Relaxed structures: amorphous SiO2/HfO2 with an oxide layer of 75% Sr and 25% Yb

Each slab has the added oxide between SiO2 below and HfO2 above. Learned potentials melted, quenched and relaxed it. DFT then relaxed only its middle, for up to 12 steps.

A slab (Hf24O105Si24Sr6Yb2), relaxed in r2SCAN:
161
Lattice="10.5 0 0 0 10.5 0 0 0 29" pbc="T T F"
O 7.549 8.555 5.138
O 9.002 6.321 5.319
O 10.416 8.448 5.274
O 5.518 10.246 5.482
O 6.22 2.295 5.669
Si 8.935 7.883 5.679
O 3.552 1.296 5.779
O 8.865 1.651 5.862
O 2.024 6.709 5.932
O 2.268 9.375 5.891
O 0.997 1.225 6.008
O 8.237 4.099 6.129
O 0.493 4.634 6.077
Si 5.123 1.172 6.16
Si 1.264 8.144 6.178
Si 6.49 9.203 6.217
Si 9.44 5.14 6.347
Si 2.34 0.419 6.413
Si 7.66 2.62 6.381
Si 10.136 1.412 6.833
Si 1.809 5.321 6.798
O 3.163 4.462 7.1
O 5.609 8.139 7.072
O 8.773 8.165 7.287
O 7.305 10.165 7.265
O 9.89 0.076 7.711
O 0.75 8.021 7.727
O 5.156 1.197 7.797
O 9.471 5.821 7.825
O 10.246 2.674 7.861
O 2.434 0.303 8.023
O 7.465 2.416 7.985
Si 8.641 9.618 7.989
O 1.423 5.681 8.351
O 5.323 3.706 8.498
Si 4.047 4.688 8.492
O 4.529 6.225 8.504
Si 0.167 6.698 8.524
Si 5.025 7.752 8.548
Si 6.013 2.256 8.694
O 3.753 8.69 8.964
Si 2.983 10.09 9.39
Si 10.307 2.794 9.506
O 6.272 7.761 9.556
O 8.365 9.381 9.563
O 1.371 2.775 9.923
O 9.705 4.255 9.932
O 3.411 4.356 9.912
O 10.281 6.792 10.087
O 6.197 1.848 10.215
O 4.023 0.476 10.257
O 1.672 9.886 10.302
O 9.475 1.755 10.433
Sr 7.304 5.443 10.385
Si 7.201 8.736 10.527
Si 2.268 3.773 10.853
Si 10.338 5.371 10.973
Si 5.365 0.744 11.149
O 6.247 9.875 11.12
O 1.357 5.024 11.341
O 7.721 7.694 11.601
Si 1.328 9.865 11.916
Si 9.626 1.437 12.06
O 6.041 4.836 12.103
O 10.213 10.401 12.133
O 2.832 3.036 12.159
O 9.362 5.456 12.205
O 1.471 8.432 12.509
O 5.249 1.326 12.596
O 0.349 2.413 12.63
O 2.199 0.527 12.651
O 8.38 1.802 13.017
Sr 9.807 7.792 12.988
Si 1.919 2.047 13.103
Yb 6.134 3.154 13.278
Sr 6.354 6.781 13.666
Sr 9.593 4.051 14.293
O 7.305 4.565 14.617
O 8.06 8.377 14.628
O 2.009 2.32 14.656
O 4.758 3.419 14.884
O 10.093 6.22 15.146
Sr 8.095 0.326 15.317
O 5.179 6.095 15.755
O 10.407 9.227 15.927
Yb 3.544 2.179 16.14
O 6.724 2.241 16.13
Hf 9.186 7.669 16.076
Hf 6.123 4.286 16.183
O 5.328 8.727 16.193
Si 4.606 7.34 16.612
Sr 1.235 5.536 16.97
O 3.026 7.264 16.984
O 2.281 3.374 17.368
O 2.121 0.564 17.491
O 4.745 3.432 17.587
O 10.064 3.594 17.601
O 7.804 7.652 17.582
O 7.376 0.208 17.704
O 4.802 0.51 17.73
O 10.071 0.529 17.816
O 10.438 7.486 17.837
Hf 0.81 9.402 17.768
O 7.242 4.116 17.952
Hf 6.224 2.008 18.108
Hf 6.131 9.126 18.141
Hf 0.877 2.138 18.185
O 5.189 7.249 18.166
O 2.307 5.547 19.125
O 2.377 9.007 19.077
Hf 8.8 3.801 19.162
Hf 3.451 0.343 19.255
Hf 8.693 0.332 19.328
Hf 3.528 3.858 19.26
Hf 3.478 7.138 19.282
Hf 8.952 7.537 19.267
O 7.637 2.055 19.503
O 2.311 2.102 19.607
O 7.585 9.096 19.634
O 9.52 5.627 19.678
O 10.146 9.216 19.657
O 4.842 9.267 19.732
O 4.849 2.101 19.768
O 10.089 2.152 19.79
O 4.692 5.482 19.844
O 3.602 0.364 21.4
O 8.853 0.362 21.392
O 3.597 3.867 21.402
O 8.849 3.87 21.392
O 3.598 7.364 21.401
O 8.85 7.363 21.392
O 0.879 0.359 21.591
O 6.127 0.361 21.593
O 0.877 3.858 21.594
O 6.124 3.863 21.597
O 0.877 7.358 21.596
O 6.126 7.361 21.597
Hf 5.014 2.111 21.886
Hf 10.267 2.108 21.876
Hf 5.012 5.613 21.887
Hf 10.264 5.609 21.879
Hf 5.015 9.112 21.885
Hf 10.267 9.108 21.877
Hf 2.349 0.358 22.983
Hf 7.603 0.36 22.977
Hf 2.348 3.858 22.986
Hf 7.602 3.862 22.979
Hf 2.349 7.358 22.986
Hf 7.603 7.36 22.98
O 8.897 2.114 23.346
O 8.897 9.11 23.348
O 1.202 2.107 23.407
O 3.645 2.111 23.357
O 6.457 2.111 23.407
O 1.202 5.606 23.409
O 3.642 5.613 23.36
O 6.455 5.611 23.41
O 8.895 5.614 23.353
O 1.202 9.11 23.407
O 3.645 9.11 23.357
O 6.456 9.113 23.408

A slab (Hf24O105Si24Sr6Yb2), relaxed in r2SCAN:
161
Lattice="10.5 0 0 0 10.5 0 0 0 29" pbc="T T F"
O 6.747 2.186 5.448
O 5.884 4.93 5.361
O 7.482 9.965 5.514
O 4.007 6.961 5.646
O 6.456 7.503 5.659
O 4.28 2.982 5.81
O 2.395 1.121 5.93
O 2.08 8.963 5.854
Si 5.82 3.424 6.017
O 1.711 3.65 6.014
O 1.597 6.34 5.983
Si 5.43 6.338 6.089
Si 7.099 0.85 6.314
Si 2.645 7.499 6.335
Si 7.484 8.54 6.325
O 9.919 5.189 6.433
O 8.898 7.745 6.372
Si 2.865 2.581 6.45
Si 1.023 4.974 6.625
Si 1.762 10.338 6.684
O 0.201 0.15 7.014
O 5.765 0.5 7.214
O 8.332 1.097 7.334
Si 9.241 6.435 7.262
O 6.34 3.605 7.558
O 5.428 6.012 7.704
O 2.886 7.628 7.94
O 7.07 8.876 7.874
O 3.097 2.569 8.05
O 7.943 5.783 7.954
Si 9.657 0.679 8.144
O 2.472 10.2 8.128
O 1.308 4.886 8.227
Si 6.574 5.019 8.341
O 10.321 6.966 8.384
Si 6.027 9.979 8.464
O 10.076 2.051 8.939
Si 3.154 8.936 8.862
O 4.735 9.194 8.992
O 9.39 9.92 9.124
Si 0.387 5.681 9.333
Si 3.185 2.801 9.669
O 6.876 10.412 9.799
O 4.223 3.958 9.877
O 6.631 5.393 9.927
O 9.937 4.483 9.957
Sr 3.746 6.169 9.987
Si 0.082 2.962 10.159
O 1.661 3.156 10.197
Si 8.218 9.543 10.193
O 2.645 8.703 10.339
O 7.979 7.939 10.371
O 3.485 1.466 10.61
O 1.242 6.227 10.585
Si 6.851 6.784 10.825
O 5.445 7.489 10.935
O 10.144 2.173 11.517
O 8.855 10.178 11.569
Si 3.695 1.557 12.243
Si 1.245 6.345 12.248
Si 9.1 1.125 12.32
O 7.27 6.243 12.294
Sr 4.296 8.966 12.358
O 7.838 2.057 12.516
O 5.179 0.998 12.577
Sr 0.91 9.483 12.619
O 3.572 3.127 12.677
O 10.209 6.774 12.662
O 2.285 7.435 12.703
O 1.498 4.84 12.839
O 2.709 0.596 13.143
O 9.896 0.739 13.669
Si 2.775 4.124 13.691
Si 6.808 6.826 13.739
Hf 6.399 1.912 13.947
Sr 10.054 3.349 14.005
O 5.472 7.656 14.007
O 3.707 5.306 14.206
Si 9.649 7.033 14.204
O 8.143 7.7 14.194
O 1.937 3.189 14.727
O 6.562 5.551 14.713
O 0.104 8.124 14.88
O 6.895 0.463 15.015
O 9.549 5.615 15.001
O 7.783 3.139 15.135
O 4.86 2.243 15.26
Yb 2.94 1.437 15.581
Hf 4.718 6.322 15.698
Sr 8.859 9.809 15.764
Hf 7.772 4.799 16.209
O 3.557 7.859 16.173
Sr 1.34 6.352 16.418
O 3.511 5.191 16.784
Yb 6.218 1.711 16.904
O 6.389 6.692 17.044
O 2.026 10.439 17.027
O 6.415 3.888 17.299
O 8.165 0.944 17.444
O 2.433 2.372 17.356
O 4.71 0.231 17.525
O 9.13 4.688 17.645
Hf 3.276 9.026 17.753
O 8.786 8.136 18.14
Hf 3.009 4.021 18.329
O 1.576 7.916 18.294
O 1.282 4.877 18.482
Hf 6.887 7.697 18.712
Hf 1.608 1.109 18.822
O 5.065 8.644 18.838
O 5.562 2.108 19.048
O 10.442 2.287 18.983
Hf 8.847 1.005 19.215
Hf 6.279 4.15 19.278
Hf 10.048 4.406 19.331
O 4.525 4.869 19.265
Hf 10.423 8.086 19.332
O 10.418 10.186 19.256
Hf 5.172 0.207 19.527
O 2.984 10.139 19.611
O 7.254 6.01 19.682
O 7.296 9.935 19.701
O 2.582 2.583 19.816
O 8.017 2.864 19.798
O 10.002 6.271 19.927
O 1.077 0.96 21.371
O 6.328 0.957 21.373
O 1.073 4.447 21.381
O 6.324 4.447 21.375
O 1.076 7.946 21.37
O 6.327 7.947 21.368
O 3.602 0.95 21.561
O 8.852 0.954 21.569
O 3.598 4.446 21.575
O 8.849 4.45 21.578
O 3.598 7.944 21.559
O 8.849 7.952 21.566
Hf 2.486 9.698 21.848
Hf 2.482 2.697 21.861
Hf 7.734 2.701 21.863
Hf 2.481 6.194 21.86
Hf 7.734 6.2 21.857
Hf 7.736 9.702 21.856
Hf 5.066 7.944 22.947
Hf 5.068 0.947 22.952
Hf 10.321 0.951 22.955
Hf 5.069 4.445 22.957
Hf 10.318 4.449 22.964
Hf 10.318 7.95 22.953
O 1.11 2.697 23.334
O 6.358 2.699 23.332
O 1.108 6.202 23.331
O 6.357 6.199 23.324
O 1.109 9.702 23.315
O 6.357 9.698 23.32
O 3.918 2.693 23.387
O 9.17 2.7 23.391
O 3.919 6.2 23.383
O 9.168 6.205 23.386
O 3.919 9.695 23.373
O 9.171 9.701 23.384

A slab (Hf24O105Si24Sr6Yb2), relaxed in r2SCAN:
161
Lattice="10.5 0 0 0 10.5 0 0 0 29" pbc="T T F"
O 0.84 8.941 5.12
O 9.098 7.178 5.362
O 5.346 7.885 5.439
O 3.725 9.862 5.383
O 8.989 4.465 5.625
O 6.382 10.398 5.574
O 1.665 0.791 5.687
O 8.192 1.866 5.78
O 4.191 5.452 5.816
O 6.791 5.821 5.84
Si 2.143 9.735 5.824
O 2.261 3.598 5.851
Si 9.937 8.491 5.899
Si 5.168 9.394 6.007
O 8.937 9.77 5.989
Si 8.383 5.905 6.109
Si 5.375 6.476 6.238
Si 7.77 0.373 6.288
Si 1.586 2.216 6.449
Si 9.028 3.075 6.476
Si 2.922 4.879 6.643
O 0.037 2.566 6.655
O 1.899 6.135 6.882
O 2.336 8.826 7.185
O 10.449 7.977 7.354
O 5.347 9.317 7.636
O 8.534 5.994 7.734
Si 1.474 7.513 7.662
O 2.355 1.893 7.836
O 5.153 6.781 7.835
O 7.542 0.557 7.883
O 8.458 3.424 7.974
O 3.437 4.273 8.074
Si 8.52 4.809 8.845
Si 5.214 8.133 8.75
Si 2.932 2.97 8.889
O 1.467 6.917 9.227
Si 7.206 10.207 9.311
O 4.466 2.489 9.369
O 6.686 8.638 9.384
O 9.998 4.963 9.485
O 7.31 5.097 9.845
O 4.098 7.952 9.864
Si 0.143 6.346 10.047
O 2.023 3.319 10.13
O 9.613 7.571 10.082
O 8.648 10.131 10.079
O 6.122 0.607 10.151
Si 5.45 2.022 10.581
Sr 3.612 5.633 10.635
Si 9.671 9.065 10.786
O 0.623 9.719 10.823
O 6.757 2.939 11
Sr 0.664 1.679 11.307
Si 7.144 4.481 11.346
O 0.621 5.818 11.521
O 4.482 2.173 11.863
O 5.876 5.179 12.05
O 8.581 4.706 12.068
Sr 2.677 8.877 12.109
O 9.128 8.714 12.283
O 2.417 0.702 12.566
Si 10.077 5.12 12.658
O 3.984 6.771 12.78
Si 3.556 1.684 13.114
O 0.143 3.768 13.305
Si 5.33 6.086 13.387
O 9.897 6.424 13.626
Si 9.824 8.12 13.617
O 6.605 7.08 13.672
O 0.766 8.764 13.861
O 2.918 2.867 14.027
O 4.676 0.994 14.055
O 6.385 9.579 14.387
O 5.046 5.158 14.657
Si 7.036 8.165 14.826
O 8.702 8.289 14.797
Si 5.138 10.321 15.128
Yb 1.112 2.945 15.181
O 3.838 9.343 15.247
Sr 4.778 2.981 15.717
Yb 1.77 9.581 15.766
O 1.171 1.065 16.125
Sr 3.377 6.516 16.058
Sr 9.599 6.237 16.175
O 5.713 0.78 16.298
O 1.213 4.642 16.27
O 6.592 7.701 16.27
O 1.178 7.716 16.424
O 2.476 2.708 18.04
O 10.431 2.719 17.993
O 5.165 2.836 18.047
O 5.208 6.057 18.025
O 2.464 9.681 17.968
O 7.62 2.72 18.093
O 7.816 5.971 18.065
O 5.195 9.561 18.132
O 7.662 9.688 18.124
O 10.485 9.696 18.061
O 2.499 6.163 18.225
Hf 6.335 0.85 18.336
Hf 1.087 0.994 18.323
O 0.006 6.171 18.262
Hf 6.383 7.916 18.344
Hf 1.151 4.402 18.414
Hf 1.107 7.942 18.478
Hf 6.401 4.421 18.601
Hf 3.761 2.675 19.613
Hf 9.018 2.662 19.578
Hf 3.764 9.644 19.578
Hf 9.031 9.71 19.589
O 4.878 0.93 19.735
Hf 3.844 6.144 19.684
Hf 9.048 6.156 19.687
O 10.137 0.96 19.788
O 4.899 7.861 19.823
O 10.143 4.37 19.858
O 10.101 7.963 19.875
O 2.361 0.923 20
O 7.609 0.929 20.039
O 4.939 4.408 19.991
O 7.6 7.84 20.013
O 2.393 4.365 20.077
O 7.645 4.414 20.14
O 2.391 7.984 20.081
O 3.515 2.657 21.741
O 8.764 2.668 21.733
O 3.517 6.163 21.74
O 8.767 6.154 21.733
O 3.513 9.659 21.741
O 8.762 9.656 21.732
O 0.99 2.661 21.927
O 6.238 2.661 21.928
O 0.993 6.162 21.932
O 6.24 6.16 21.925
O 0.987 9.661 21.927
O 6.236 9.661 21.928
Hf 2.107 0.911 22.223
Hf 7.353 0.911 22.216
Hf 2.11 4.411 22.223
Hf 7.361 4.411 22.218
Hf 2.109 7.912 22.225
Hf 7.356 7.911 22.215
Hf 4.775 2.659 23.323
Hf 10.022 2.66 23.317
Hf 4.777 6.159 23.321
Hf 10.022 6.158 23.319
Hf 4.772 9.659 23.324
Hf 10.02 9.659 23.316
O 0.67 0.91 23.745
O 3.481 0.909 23.695
O 5.923 0.91 23.748
O 8.73 0.912 23.681
O 0.675 4.409 23.747
O 3.486 4.412 23.693
O 5.928 4.41 23.746
O 8.733 4.413 23.694
O 0.672 7.912 23.748
O 3.483 7.912 23.697
O 5.926 7.909 23.744
O 8.731 7.908 23.685

A slab (Hf24O105Si24Sr6Yb2), relaxed in r2SCAN:
161
Lattice="10.5 0 0 0 10.5 0 0 0 29" pbc="T T F"
O 9.739 0.756 5.143
O 1.187 9.284 5.273
O 9.006 8.667 5.471
O 8.738 3.546 5.57
O 8.251 6.157 5.554
Si 10.173 9.781 5.729
O 2.245 6.961 5.93
O 3.973 8.956 5.872
O 6.047 0.08 5.988
Si 9.345 2.083 6.054
O 5.645 2.652 6.079
O 3.972 4.904 6.079
O 6.487 8.022 6.141
Si 2.411 8.58 6.144
Si 8.047 7.609 6.268
Si 8.325 4.835 6.491
Si 5.438 9.182 6.547
O 3.032 2.526 6.597
O 0.265 2.458 6.72
Si 4.377 3.445 6.711
Si 6.451 1.424 6.791
O 8.058 1.578 6.914
Si 2.793 5.747 6.858
O 1.712 4.614 7.33
O 6.914 4.845 7.338
Si 1.647 2.975 7.352
O 10.213 9.863 7.35
O 9.506 5.06 7.604
O 2.159 9.079 7.68
O 8.411 7.379 7.877
O 3.34 6.514 8.17
O 5.422 9.258 8.19
O 5.941 1.275 8.324
O 4.755 3.789 8.271
O 0.404 7.352 8.273
Si 0.667 8.96 8.294
Si 9.608 6.411 8.502
Si 6.05 4.673 8.719
O 1.731 2.239 8.781
Si 6.073 10.416 9.198
O 5.627 6.113 9.33
Si 4.032 6.453 9.63
O 7.481 9.929 9.655
O 7.119 4.076 9.829
O 0.609 9.38 9.841
O 9.102 5.99 9.988
Si 1.464 1.89 10.325
O 3.493 5.049 10.308
O 5.174 0.271 10.544
O 3.95 7.652 10.63
O 2.657 0.861 10.687
Si 8.238 4.779 10.803
O 0.101 1.183 10.869
Sr 7.222 8.008 10.896
O 1.697 3.265 11.175
Si 0.085 10.057 11.213
Si 4.099 1.099 11.376
Si 3.144 3.954 11.388
O 4.281 2.758 11.5
O 9.264 3.913 11.679
O 9.242 9.387 11.806
O 7.502 5.674 11.964
O 1.063 9.832 12.546
Sr 3.251 8.444 12.665
O 3.098 4.784 12.812
O 0.221 6.992 12.843
O 4.009 0.445 12.862
O 5.858 7.96 13.095
Yb 9.468 5.426 13.244
Sr 5.774 5.174 13.521
Hf 10.105 8.684 13.61
Sr 10.256 1.922 14.108
O 2.456 2.633 14.1
Si 2.242 4.231 14.134
O 8.337 7.667 14.177
O 0.671 4.474 14.255
Si 6.775 8.093 14.392
Hf 3.206 0.881 14.662
O 9.401 10.268 14.675
O 8.314 4.764 14.968
O 3.55 9.353 15.248
O 3.16 4.937 15.286
O 6.135 6.858 15.347
O 6.641 9.439 15.339
O 0.66 8.14 15.361
O 1.48 0.548 15.579
O 5.609 4.026 15.809
O 8.282 1.962 15.923
O 4.613 1.187 15.966
Yb 8.419 10.477 16.427
Hf 7.678 3.703 16.476
Si 4.197 4.485 16.459
Hf 1.45 9.354 16.625
Hf 4.984 9.871 16.553
Sr 9.809 6.404 16.73
Si 5.934 6.665 16.939
O 4.5 5.936 17.243
O 3.425 3.611 17.534
O 7.112 5.684 17.501
O 5.775 8.163 17.525
O 9.453 4.031 17.606
O 10.264 10.063 17.617
O 3.273 9.62 17.823
O 6.622 0.076 18.039
O 0.957 7.766 18.161
O 6.643 3.202 18.383
O 8.544 7.907 18.394
O 1.978 1.681 19.147
Hf 10.147 8.882 19.226
Hf 6.725 1.527 19.446
Hf 3.165 3.23 19.444
Hf 9.961 3.356 19.386
Hf 6.633 5.016 19.427
Sr 3.339 7.146 19.393
Hf 6.79 8.626 19.353
Hf 3.178 0.17 19.525
O 8.69 1.879 19.484
O 4.608 1.693 19.63
O 5.942 6.839 19.578
O 1.405 4.265 19.916
O 4.778 4.499 20.019
O 8.516 4.627 20.043
O 1.492 9.638 20.035
O 4.979 9.574 20.005
O 8.349 9.752 20.062
O 3.192 3.082 21.619
O 6.68 3.08 21.623
O 10.167 3.082 21.617
O 3.201 8.334 21.612
O 6.691 8.331 21.617
O 10.182 8.332 21.615
O 3.187 0.361 21.806
O 6.685 0.361 21.815
O 10.183 0.36 21.808
O 3.189 5.609 21.816
O 6.685 5.611 21.821
O 10.184 5.608 21.815
Hf 1.434 4.502 22.1
Hf 4.937 4.496 22.108
Hf 8.431 4.495 22.106
Hf 4.938 9.747 22.096
Hf 8.433 9.746 22.099
Hf 1.436 9.751 22.092
Hf 3.184 1.832 23.201
Hf 6.682 1.833 23.208
Hf 10.179 1.833 23.2
Hf 3.192 7.087 23.2
Hf 6.69 7.087 23.207
Hf 10.188 7.085 23.201
O 1.432 0.692 23.618
O 4.929 0.687 23.623
O 8.434 0.687 23.626
O 1.426 3.132 23.567
O 4.931 3.13 23.585
O 8.425 3.13 23.584
O 1.438 5.945 23.624
O 4.937 5.941 23.632
O 8.441 5.939 23.63
O 1.443 8.385 23.564
O 4.942 8.383 23.576
O 8.438 8.382 23.578

A slab (Hf24O105Si24Sr6Yb2), relaxed in r2SCAN:
161
Lattice="10.5 0 0 0 10.5 0 0 0 29" pbc="T T F"
O 8.508 2.124 5.309
O 8 7.351 5.32
O 0.157 7.94 5.277
O 2.84 7.321 5.359
O 0.565 1.267 5.464
O 5.884 2.443 5.549
O 5.411 6.386 5.524
O 2.162 9.77 5.473
O 3.276 1.653 5.68
O 7.429 4.682 5.677
O 9.048 9.944 5.675
Si 9.534 1 5.942
Si 1.643 8.293 5.856
Si 9.2 8.319 5.926
Si 7.337 3.072 5.983
Si 6.974 6.236 5.996
Si 1.981 0.748 6.089
Si 3.934 6.487 6.218
O 3.195 5.057 6.444
Si 4.66 1.943 6.498
O 4.979 0.571 7.314
O 9.583 1.3 7.545
O 9.196 7.953 7.529
O 1.437 8.235 7.453
O 7.467 2.858 7.591
O 4.41 3.12 7.588
O 7.012 6.582 7.597
O 1.915 0.639 7.734
Si 3.121 4.091 7.731
O 4.149 7.168 7.66
O 1.792 3.168 7.863
O 7.395 0.229 8.161
Si 8.22 1.629 8.349
Si 5.835 0.018 8.567
Si 8.152 7.243 8.557
Si 1.863 1.843 8.826
O 5.421 9.036 8.946
O 3.254 4.976 9.024
Si 4.39 7.809 9.092
Si 1.571 8.355 9.062
O 9.075 6.238 9.47
O 3.101 8.711 9.553
O 3.177 2.005 9.718
O 7.407 8.058 9.713
O 5.552 1.093 9.803
O 1.38 6.923 9.789
O 0.606 9.445 9.754
O 0.713 1.568 9.914
O 8.4 1.78 9.93
O 4.716 6.632 10.19
Si 4.016 5.136 10.428
Si 4.544 2.138 10.592
O 4.889 3.778 10.653
Si 0.644 0.203 10.809
Si 9.163 6.103 11.101
Si 8.276 0.915 11.322
Si 1.629 6.469 11.341
Si 7.386 8.438 11.289
O 7.382 10.051 11.276
O 8.258 4.876 11.542
O 2.733 5.244 11.453
O 9.736 0.225 11.59
O 0.159 5.858 11.717
O 8.721 7.583 11.796
O 1.733 0.056 11.964
O 4.253 1.588 12.05
O 6.133 8.085 12.243
Sr 4.004 9.712 12.218
O 7.779 1.887 12.442
O 2.063 7.571 12.416
Hf 8.316 3.723 13.135
O 4.819 5.848 13.271
Sr 2.294 2.117 13.373
Sr 0.059 8.76 13.388
O 10.054 2.856 13.761
O 6.462 3.715 13.924
Si 5.163 4.577 14.248
Hf 5.719 7.5 14.185
O 8.755 5.235 14.362
O 3.792 3.791 14.595
Sr 2.317 5.954 14.59
O 5.508 9.47 14.706
O 9.454 10.345 14.73
O 3.063 0.475 15.076
O 7.436 7.583 15.099
O 0.786 7.591 15.392
Yb 9.705 1.808 15.491
O 5.732 5.595 15.53
O 3.986 7.555 15.474
Yb 7.774 9.705 15.699
Hf 7.922 5.673 16.014
O 7.698 1.304 16.145
Hf 3.928 9.602 16.115
O 0.852 2.584 16.73
Sr 3.51 2.485 16.819
O 8.533 3.878 16.897
O 3.157 5.178 17.117
O 9.235 6.666 17.056
Hf 4.767 6.576 17.201
Hf 0.32 7.893 17.216
O 2.236 8.98 17.307
O 9.276 9.34 17.331
O 5.532 8.484 17.419
O 5.692 3.148 17.649
O 4.282 0.231 17.813
Hf 7.486 2.408 17.78
O 6.516 5.809 17.904
Si 0.603 2.303 18.305
O 9.624 1.575 18.484
O 1.029 6.489 18.567
O 1.803 1.298 18.729
O 7.175 0.614 18.767
Sr 9.293 5.268 18.94
Hf 2.462 5.204 19.028
Hf 5.714 9.697 19.015
Hf 2.326 9.944 19.049
O 4.225 6.198 19.144
Hf 9.002 10.122 19.114
Hf 5.637 4.487 19.169
O 0.734 3.636 19.277
O 0.438 9.188 19.446
O 3.841 3.63 19.589
O 7.423 3.58 19.602
O 7.511 8.79 19.616
O 3.957 8.954 19.698
O 2.225 4.824 21.241
O 5.722 4.831 21.238
O 9.224 4.825 21.236
O 2.226 10.073 21.24
O 5.724 10.08 21.236
O 9.221 10.076 21.237
O 2.223 2.296 21.432
O 5.723 2.303 21.43
O 9.224 2.299 21.432
O 2.223 7.545 21.434
O 9.224 7.548 21.427
O 5.723 7.553 21.437
Hf 0.474 3.412 21.722
Hf 3.972 3.416 21.722
Hf 7.474 3.417 21.719
Hf 0.474 8.662 21.719
Hf 3.972 8.665 21.724
Hf 7.474 8.667 21.72
Hf 2.223 0.826 22.824
Hf 5.723 0.83 22.82
Hf 9.222 0.827 22.822
Hf 2.223 6.076 22.825
Hf 5.723 6.079 22.825
Hf 9.223 6.078 22.819
O 3.972 1.976 23.248
O 7.472 1.977 23.245
O 0.473 4.782 23.193
O 3.974 4.784 23.197
O 7.474 4.784 23.193
O 0.47 7.225 23.248
O 7.476 7.227 23.247
O 0.472 10.032 23.191
O 3.974 10.034 23.197
O 7.473 10.035 23.195
O 0.473 1.974 23.251
O 3.971 7.225 23.252

A slab (Hf24O105Si24Sr6Yb2), relaxed in r2SCAN:
161
Lattice="10.5 0 0 0 10.5 0 0 0 29" pbc="T T F"
O 2.934 7.616 5.016
O 2.021 5.082 5.17
O 2.283 10.496 5.384
O 10.009 3.853 5.535
O 4.697 5.555 5.574
Si 3.159 6.142 5.7
O 1.854 2.555 5.79
O 7.084 4.106 5.79
Si 2.674 8.983 5.898
Si 1.091 3.98 5.968
O 6.705 0.15 6.149
O 9.384 10.019 6.345
Si 2.622 1.268 6.368
O 4.266 1.364 6.356
Si 8.585 3.684 6.381
Si 6.032 5.204 6.464
O 4.204 9.258 6.475
O 8.49 2.088 6.725
O 6.965 6.523 6.718
O 1.292 8.655 6.729
Si 5.177 0.056 6.755
Si 8.154 0.487 6.876
O 9.471 7.399 6.948
Si 10.236 8.835 7.141
O 2.877 6.383 7.287
O 1.141 4.42 7.534
O 8.774 4.814 7.562
Si 8.352 6.4 7.58
O 2.164 1.002 7.928
O 5.543 4.683 7.938
O 5.476 10.496 8.318
Si 2.068 5.465 8.351
O 8.065 0.122 8.454
O 10.206 9.215 8.721
O 4.158 2.549 8.783
Si 4.596 4.075 9.147
O 8.051 6.559 9.14
Si 2.865 1.682 9.232
O 1.139 6.483 9.232
O 3.211 4.882 9.283
Si 8.972 9.841 9.518
Si 5.976 10.037 9.878
O 1.774 2.62 9.964
O 7.628 8.859 9.97
O 3.301 0.467 10.194
Si 8.3 7.377 10.473
O 1.714 8.837 10.488
Si 0.944 7.393 10.586
O 9.292 0.285 10.739
O 5.077 4.082 10.679
O 9.816 7.875 10.676
O 6.74 0.607 10.833
O 5.142 9.063 10.822
O 7.375 3.443 11.241
Si 2.328 10.137 11.235
O 10.029 2.918 11.25
Si 1.051 2.353 11.392
O 1.188 0.735 11.647
Si 8.069 0.348 11.846
O 7.904 6.594 11.765
O 1.141 6.645 11.941
Si 5.942 3.754 12.008
Si 8.694 3.132 12.109
Si 4.693 8.897 12.516
O 3.21 9.71 12.495
O 1.725 3.128 12.623
O 8.312 1.684 12.779
O 4.454 7.378 12.828
O 8.2 9.614 12.805
O 6.197 5.119 12.876
Si 7.675 5.699 13.123
O 5.393 2.78 13.159
O 8.782 4.398 13.156
Sr 2.787 5.801 13.463
Sr 9.961 7.971 13.503
O 5.503 9.748 13.614
O 8.005 6.587 14.368
Hf 1.489 2.456 14.51
O 1.502 0.486 14.679
O 1.156 6.931 14.779
Sr 7.383 0.335 14.852
O 10.075 2.149 15.167
O 3.314 2.436 15.24
Hf 5.235 3.205 15.246
Sr 3.683 10.393 15.229
O 1.345 4.264 15.443
O 4.263 4.989 15.472
O 7.081 3.939 15.556
Yb 9.254 4.042 15.72
O 9.778 8.744 15.962
O 5.679 1.407 16.143
Yb 0.09 0.173 16.204
Sr 6.31 6.273 16.156
Hf 0.64 7.302 16.535
O 9.612 5.872 16.72
O 2.098 8.832 16.669
Hf 2.772 4.439 16.859
O 8.462 0.623 17.019
O 4.475 3.375 17.52
O 2.121 6.242 17.747
O 9.321 3.542 17.826
O 4.933 7.413 17.799
O 1.743 3.134 17.896
O 4.087 10.439 17.874
Hf 5.184 1.664 18.127
Hf 3.399 8.636 18.16
O 0.18 0.233 18.267
Sr 8.611 8.908 18.289
O 7.399 6.476 18.449
Hf 8.812 1.718 18.607
Hf 9.095 5.418 18.681
O 10.258 7.117 18.843
O 6.923 2.465 18.87
O 1.706 8.675 19.401
O 6.457 9.144 19.353
Hf 5.914 7.222 19.664
Hf 1.422 3.282 19.79
Hf 1.538 6.564 19.765
O 2.805 4.894 19.948
Hf 1.105 0.022 19.989
O 8.377 0.295 19.99
O 2.496 1.479 20.063
O 0.177 4.96 20.109
O 3.899 7.801 20.094
O 5.19 1.331 20.222
O 10.387 1.839 20.197
O 8.22 4.338 20.267
Hf 6.512 3.441 20.91
O 5.548 5.473 20.914
Hf 6.519 10.372 20.963
O 8.019 6.843 21.291
O 5.969 8.197 21.589
O 2.442 10.006 21.587
O 2.077 3.362 21.712
O 2.296 6.622 21.727
O 10.453 9.981 21.711
Hf 3.653 1.37 21.849
O 7.382 1.945 21.773
Hf 9.259 1.227 22.001
O 4.702 3.188 22.002
Hf 3.596 4.982 22.027
Hf 9.292 5.05 21.967
O 10.338 6.84 21.965
Hf 3.884 8.406 22.036
O 9.948 3.145 22.206
O 4.88 10.33 22.274
Hf 8.955 8.349 22.372
O 7.952 10.143 22.37
O 7.383 4.562 22.747
Hf 6.51 6.426 22.826
O 4.514 6.573 23.087
Hf 1.26 10.079 23.3
Hf 1.084 3.194 23.407
Hf 1.199 6.732 23.426
O 2.472 1.411 23.512
O 10.468 1.229 23.694
O 2.465 4.837 23.735
O 10.489 5.02 23.747
O 2.553 8.458 23.666
O 7.785 7.553 23.777
O 0.026 8.49 23.851
